Relaxed point defects in Ag2CdGeSe4 (I-42m)

Each is one defect in a periodic cell, named by the atoms that it adds and removes. Nearby atoms may have rearranged, and its site needn't be the most stable one. Unless it was free, the lattice is the bulk crystal's, which may come from another functional.

Ge in place of one Se atom (Ag12Cd6Ge7Se23, charge -2), relaxed in r2SCAN+rVV10:
48
Lattice="2.9293 -8.788 -6.0577 2.9293 8.788 -6.0577 8.788 -2.9293 6.0577" pbc="T T T"
Ag 5.581 2.957 -9.341
Ag 5.878 -2.897 -9.074
Se 4.584 -4.499 -7.486
Se 7.241 -1.259 -7.549
Se 4.475 1.34 -7.489
Cd 3.016 -2.906 -6.073
Cd 8.864 -2.811 -6.09
Ge 5.884 0.025 -6.085
Cd 2.932 2.921 -5.995
Ge 5.786 -5.894 -5.857
Cd 3.192 -8.589 -5.739
Se 13.093 -4.516 -4.662
Se 7.324 -4.409 -4.685
Se 7.254 1.399 -4.694
Se 4.574 -1.301 -4.588
Se 10.467 -1.286 -4.614
Se 4.534 4.541 -4.618
Ge 4.571 -7.064 -4.158
Ag 5.911 -8.974 -3.481
Ag 11.727 -2.993 -3.054
Ag 8.745 -0.033 -3.089
Ag 5.812 2.853 -3.075
Ag 8.646 -5.881 -2.971
Ag 5.837 -3.059 -3.026
Ag 2.946 -0.011 -2.962
Ag 11.516 3.059 -2.907
Ag 8.991 5.708 -2.83
Se 7.329 -7.663 -1.628
Se 4.084 -4.364 -1.607
Se 10.109 -4.287 -1.466
Se 7.418 -1.603 -1.471
Se 1.53 -1.55 -1.396
Se 10.06 1.527 -1.398
Se 4.247 1.635 -1.395
Se 7.418 4.201 -1.438
Se 10.223 -10.154 -1.339
Cd 5.853 -5.878 -0.311
Ge 8.822 -8.704 -0.063
Ge 2.958 -2.929 -0.064
Ge 8.786 -2.92 -0.03
Cd 5.821 0.029 0.005
Ge 8.766 2.919 0.055
Se 7.375 -4.31 1.29
Se 9.982 -7.199 1.407
Se 4.499 -1.828 1.423
Se 10.1 -1.619 1.482
Se 7.421 1.583 1.497
Ag 8.788 0.016 3.1

Ge in place of one Se atom (Ag12Cd6Ge7Se23, charge -1, atomic moments summing to 0.6 μB), relaxed in r2SCAN+rVV10:
48
Lattice="2.9293 -8.788 -6.0577 2.9293 8.788 -6.0577 8.788 -2.9293 6.0577" pbc="T T T"
Ag 5.785 -2.97 -9.157
Ag 8.728 -0.142 -9.083
Ag 5.721 2.841 -9.025
Se 4.544 -4.538 -7.504
Se 7.115 -1.402 -7.48
Se 4.401 1.249 -7.464
Cd 3.046 -2.876 -6.094
Cd 8.896 -2.85 -6.079
Ge 5.868 0.02 -6.041
Cd 2.929 2.979 -6.028
Cd 3.112 -8.591 -5.922
Ge 5.804 -5.892 -5.925
Se 13.097 -4.486 -4.708
Se 7.311 -4.439 -4.696
Se 7.241 1.381 -4.653
Se 4.561 -1.303 -4.553
Se 10.443 -1.268 -4.602
Se 4.562 4.548 -4.62
Ge 4.535 -7.173 -4.302
Ag 8.703 -5.886 -3.052
Ag 5.863 -3.056 -3.061
Ag 11.652 -3.056 -3.103
Ag 11.716 2.869 -3.084
Ag 2.903 -0.02 -2.972
Ag 8.737 -0.029 -3.03
Ag 5.832 2.889 -3.042
Se 7.42 -7.519 -1.485
Se 4.194 -4.291 -1.492
Se 1.505 -1.6 -1.45
Se 7.415 -1.633 -1.457
Se 10.104 1.576 -1.466
Se 7.455 4.259 -1.494
Se 10.12 -10.17 -1.439
Se 10.089 -4.313 -1.437
Se 4.23 1.631 -1.443
Cd 5.889 -5.82 -0.105
Cd 5.877 0.085 -0.068
Ge 8.856 -8.75 -0.029
Ge 2.925 -2.874 -0.046
Ge 8.806 -2.907 -0.005
Ge 8.797 2.955 -0.021
Se 10.229 -7.416 1.421
Se 7.455 -4.268 1.419
Se 4.302 -1.536 1.402
Se 7.468 1.61 1.431
Se 10.132 -1.578 1.462
Ag 5.848 -2.911 2.988
Ag 8.751 -0.002 3.056

Ge in place of one Ag atom (Ag11Cd6Ge7Se24, charge +3), relaxed in r2SCAN+rVV10:
48
Lattice="2.9293 -8.788 -6.0577 2.9293 8.788 -6.0577 8.788 -2.9293 6.0577" pbc="T T T"
Ag 5.82 -3.081 -9.066
Ag 8.861 -0.087 -9.007
Se 4.562 1.419 -7.699
Se 4.415 -4.58 -7.468
Se 7.165 -1.392 -7.544
Cd 8.834 -2.901 -6.06
Cd 3.065 -2.806 -6.056
Ge 11.753 -0.14 -6.056
Ge 6.016 0.059 -6.087
Ge 5.868 -5.714 -6.006
Cd 14.578 -3.002 -5.962
Ge 5.741 5.876 -6.013
Se 7.251 -4.478 -4.557
Se 10.315 -1.253 -4.559
Se 4.55 -1.129 -4.649
Se 7.225 1.466 -4.641
Se 4.523 4.427 -4.614
Se 13.041 -4.593 -4.545
Se 4.49 -7.153 -4.4
Ag 5.753 -2.922 -3.167
Ag 11.635 -2.935 -3.113
Ge 2.947 -5.85 -3.022
Ag 8.884 -5.839 -3.042
Ag 2.876 0.049 -3.015
Ag 8.605 0.005 -2.957
Ag 8.814 5.806 -3.038
Ag 5.784 2.836 -2.895
Se 4.211 -4.324 -1.581
Se 7.616 -7.496 -1.453
Se 7.345 -1.689 -1.478
Se 10.047 1.645 -1.541
Se 7.421 4.271 -1.455
Se 10.189 -10.198 -1.433
Se 10.169 -4.267 -1.434
Se 1.569 -1.542 -1.418
Se 4.134 1.568 -1.315
Cd 11.617 0.134 -0.077
Cd 6.01 -5.917 -0.035
Ge 8.8 -2.908 -0.037
Cd 5.88 0 0
Ge 8.762 2.944 -0.012
Se 7.497 -4.281 1.415
Se 4.283 -1.654 1.414
Se 10.183 -1.575 1.36
Se 7.461 1.569 1.423
Se 10.264 -7.493 1.578
Ag 8.772 -0.086 2.941
Ag 8.827 -5.838 3.033

Ge in place of one Ag atom (Ag11Cd6Ge7Se24, charge +1), relaxed in r2SCAN+rVV10:
48
Lattice="2.9293 -8.788 -6.0577 2.9293 8.788 -6.0577 8.788 -2.9293 6.0577" pbc="T T T"
Ag 5.809 -2.952 -9.076
Ag 8.683 -0.025 -9.085
Ge 5.736 2.879 -9.108
Se 4.494 -4.567 -7.538
Se 7.141 -1.351 -7.479
Se 4.461 1.313 -7.323
Cd 3.02 -2.816 -6.161
Ge 5.937 -5.801 -6.12
Cd 8.843 -2.86 -6.063
Ge 5.893 -0.026 -5.954
Cd 8.842 2.88 -6.02
Ge 5.814 5.89 -6.031
Se 4.559 -7.138 -4.653
Se 7.306 -4.54 -4.649
Se 13.088 -4.489 -4.617
Se 10.402 -1.257 -4.6
Se 7.254 1.317 -4.559
Se 4.538 4.537 -4.564
Se 4.581 -1.406 -4.538
Ag 11.787 -2.846 -3.072
Ag 8.848 -5.877 -2.983
Ag 5.843 -3.155 -3.05
Ag 2.963 -0.034 -3.04
Ag 5.901 2.916 -3.031
Ag 11.69 2.875 -2.993
Ag 8.733 -0.096 -2.924
Se 10.099 -10.125 -1.468
Se 7.421 -7.466 -1.508
Se 10.151 -4.199 -1.5
Se 1.579 -1.6 -1.464
Se 4.28 1.585 -1.487
Se 7.456 4.297 -1.454
Se 4.21 -4.342 -1.408
Se 7.361 -1.692 -1.441
Se 10.079 1.579 -1.434
Ge 8.778 -8.762 -0.053
Ge 8.789 -2.936 -0.008
Cd 5.886 0.025 -0.015
Ge 8.789 2.978 -0.001
Cd 11.637 0.082 0.111
Se 10.128 -7.318 1.329
Se 7.467 -4.284 1.447
Se 4.25 -1.555 1.428
Se 7.47 1.612 1.429
Se 10.128 -1.635 1.47
Ag 5.837 -2.93 2.978
Ag 8.749 -0.042 2.977
Cd 8.79 -2.907 6.025

Ge in place of one Ag atom (Ag11Cd6Ge7Se24, charge +2, atomic moments summing to 0.7 μB), relaxed in r2SCAN+rVV10:
48
Lattice="2.9293 -8.788 -6.0577 2.9293 8.788 -6.0577 8.788 -2.9293 6.0577" pbc="T T T"
Ag 5.816 -3.058 -9.074
Ge 5.859 2.928 -9.08
Ag 8.8 -0.078 -9.004
Se 4.499 1.347 -7.564
Se 4.451 -4.585 -7.483
Se 7.136 -1.387 -7.521
Ge 5.899 -5.78 -6.052
Cd 8.824 -2.885 -6.058
Cd 3.031 -2.833 -6.084
Ge 11.733 -0.063 -6.077
Ge 5.939 0.027 -6.052
Cd 14.615 -2.962 -6.004
Ge 5.797 5.891 -6.01
Se 13.064 -4.559 -4.57
Se 7.256 -4.505 -4.594
Se 4.533 -1.223 -4.605
Se 10.329 -1.241 -4.582
Se 7.222 1.407 -4.631
Se 4.538 4.472 -4.602
Se 4.557 -7.19 -4.526
Ag 5.779 -2.983 -3.141
Ag 11.66 -2.913 -3.132
Ag 8.87 -5.846 -3.038
Ag 2.869 0.032 -3.009
Ag 5.844 2.876 -2.954
Ag 11.734 2.915 -3.014
Ag 8.803 5.814 -3.044
Ag 8.638 -0.004 -2.948
Se 7.537 -7.469 -1.476
Se 4.255 -4.276 -1.462
Se 10.162 -4.25 -1.455
Se 7.365 -1.687 -1.47
Se 10.064 1.619 -1.496
Se 10.147 -10.173 -1.436
Se 1.573 -1.577 -1.426
Se 4.214 1.572 -1.399
Se 7.435 4.282 -1.443
Cd 5.97 -5.896 -0.005
Ge 8.803 -2.915 -0.026
Cd 5.888 0.002 -0.009
Cd 11.653 0.103 -0.029
Ge 8.776 2.954 -0.004
Se 7.497 -4.277 1.433
Se 4.282 -1.603 1.442
Se 10.159 -1.575 1.395
Se 7.467 1.581 1.426
Se 10.189 -7.434 1.463
Ag 8.755 -0.069 2.975

Ge in place of one Cd atom (Ag12Cd5Ge7Se24, charge +2), relaxed in r2SCAN+rVV10:
48
Lattice="2.9293 -8.788 -6.0577 2.9293 8.788 -6.0577 8.788 -2.9293 6.0577" pbc="T T T"
Ag 5.818 -2.885 -9.073
Ag 8.683 -0.072 -9.074
Ag 5.856 2.874 -9.066
Se 4.449 -4.525 -7.559
Se 4.519 1.334 -7.471
Se 7.15 -1.365 -7.429
Ge 5.834 -5.853 -6.174
Ge 2.939 -8.764 -6.057
Cd 2.939 -2.859 -6.066
Cd 2.959 2.967 -6.054
Cd 8.754 -2.957 -6.012
Ge 5.851 0.03 -6.005
Ge 11.73 -0.011 -5.962
Ge 5.865 5.911 -5.954
Se 4.404 -7.313 -4.706
Se 13.207 -4.348 -4.692
Se 7.117 -4.62 -4.601
Se 10.398 -1.385 -4.576
Se 4.524 -1.331 -4.565
Se 7.253 1.378 -4.635
Se 4.514 4.563 -4.56
Ag 5.843 2.877 -3.059
Ag 8.748 -5.911 -3.028
Ag 5.871 -2.959 -3.033
Ag 11.751 -2.956 -2.986
Ag 2.87 -0.044 -3.009
Ag 8.772 -0.024 -3.048
Ag 8.814 5.827 -3.033
Se 7.493 -7.58 -1.474
Se 10.095 -4.287 -1.495
Se 4.163 -4.179 -1.466
Se 7.434 -1.578 -1.46
Se 4.257 1.553 -1.471
Se 10.152 1.593 -1.491
Se 7.418 4.275 -1.467
Se 10.249 -10.262 -1.367
Se 1.421 -1.474 -1.351
Cd 5.873 -5.835 -0.092
Ge 8.847 2.979 -0.104
Ge 8.817 -2.891 -0.045
Cd 5.96 0.087 0.02
Se 7.452 -4.245 1.367
Se 10.166 -1.589 1.414
Se 10.181 -7.436 1.464
Se 4.321 -1.516 1.475
Se 7.576 1.713 1.467
Ag 8.759 -5.828 2.963
Ag 8.759 -0.082 2.977
